Relaxed crystal structures

Zr2GeN4 (Fd-3m), relaxed in r2SCAN:
{"group": "Fd-3m", "origin": 2, "cell": {"a": 8.868}, "sites": [["Ge", "8a", 0.125, 0.125, 0.125], ["Zr", "16d", 0.5, 0.5, 0.5], ["N", "32e", 0.251, 0.251, 0.251]]}

Hf2ZrN4 (Fd-3m), relaxed in r2SCANh:
{"group": "Fd-3m", "origin": 2, "cell": {"a": 9.063}, "sites": [["Zr", "8a", 0.125, 0.125, 0.125], ["Hf", "16d", 0.5, 0.5, 0.5], ["N", "32e", 0.2585, 0.2585, 0.2585]]}

ZrTi2N4 (Fd-3m), relaxed in r2SCANh:
{"group": "Fd-3m", "origin": 2, "cell": {"a": 8.661}, "sites": [["Zr", "8a", 0.125, 0.125, 0.125], ["Ti", "16d", 0.5, 0.5, 0.5], ["N", "32e", 0.262, 0.262, 0.262]]}

HfZr5N8 (R-3m), relaxed in r2SCAN:
{"group": "R-3m", "cell": {"a": 6.457, "c": 15.762}, "sites": [["Hf", "3a", 0, 0, 0], ["Zr", "9d", 0.5, 0, 0.5], ["Zr", "6c", 0, 0, 0.375], ["N", "6c", 0, 0, 0.2421], ["N", "18h", 0.1555, 0.8445, 0.0853]]}

HfZr5N8 (P21/m), relaxed in r2SCAN:
{"group": "P2_1/m", "cell": {"a": 9.78, "b": 3.273, "c": 10.809, "beta": 90.16}, "sites": [["Hf", "2e", 0.0686, 0.25, 0.124], ["Zr", "2e", 0.5691, 0.25, 0.3755], ["Zr", "2e", 0.1065, 0.25, 0.594], ["Zr", "2e", 0.607, 0.25, 0.9064], ["Zr", "2e", 0.2294, 0.25, 0.8532], ["Zr", "2e", 0.7321, 0.25, 0.6482], ["N", "2e", 0.0044, 0.25, 0.7753], ["N", "2e", 0.5068, 0.25, 0.7252], ["N", "2e", 0.2613, 0.25, 0.2134], ["N", "2e", 0.763, 0.25, 0.2846], ["N", "2e", 0.3566, 0.25, 0.4814], ["N", "2e", 0.8593, 0.25, 0.0177], ["N", "2e", 0.3966, 0.25, 0.9719], ["N", "2e", 0.897, 0.25, 0.5276]]}

HfZr5N8 (Cm), relaxed in r2SCAN:
{"group": "Cm", "cell": {"a": 10.442, "b": 3.123, "c": 10.465, "beta": 90.07}, "sites": [["Hf", "2a", 0.3684, 0, 0.0726], ["Zr", "2a", 0.6319, 0, 0.5729], ["Zr", "2a", 0.3683, 0, 0.4259], ["Zr", "2a", 0.6318, 0, 0.9277], ["Zr", "2a", 0.1149, 0, 0.2486], ["Zr", "2a", 0.8852, 0, 0.7502], ["N", "2a", -0.0004, 0, 0.0014], ["N", "2a", -0.0001, 0, 0.4995], ["N", "2a", 0.4745, 0, 0.2484], ["N", "2a", 0.5252, 0, 0.7503], ["N", "2a", 0.2703, 0, 0.6216], ["N", "2a", 0.7319, 0, 0.1209], ["N", "2a", 0.2712, 0, 0.8798], ["N", "2a", 0.7294, 0, 0.378]]}

HfZr2N4 (Imma), relaxed in r2SCAN:
{"group": "Imma", "cell": {"a": 6.454, "b": 6.424, "c": 9.105}, "sites": [["Zr", "4e", 0, 0.25, 0.1251], ["Hf", "4b", 0, 0, 0.5], ["Zr", "4d", 0.25, 0.25, 0.75], ["N", "8h", 0, 0.9848, 0.2592], ["N", "8i", 0.2678, 0.25, 0.9928]]}
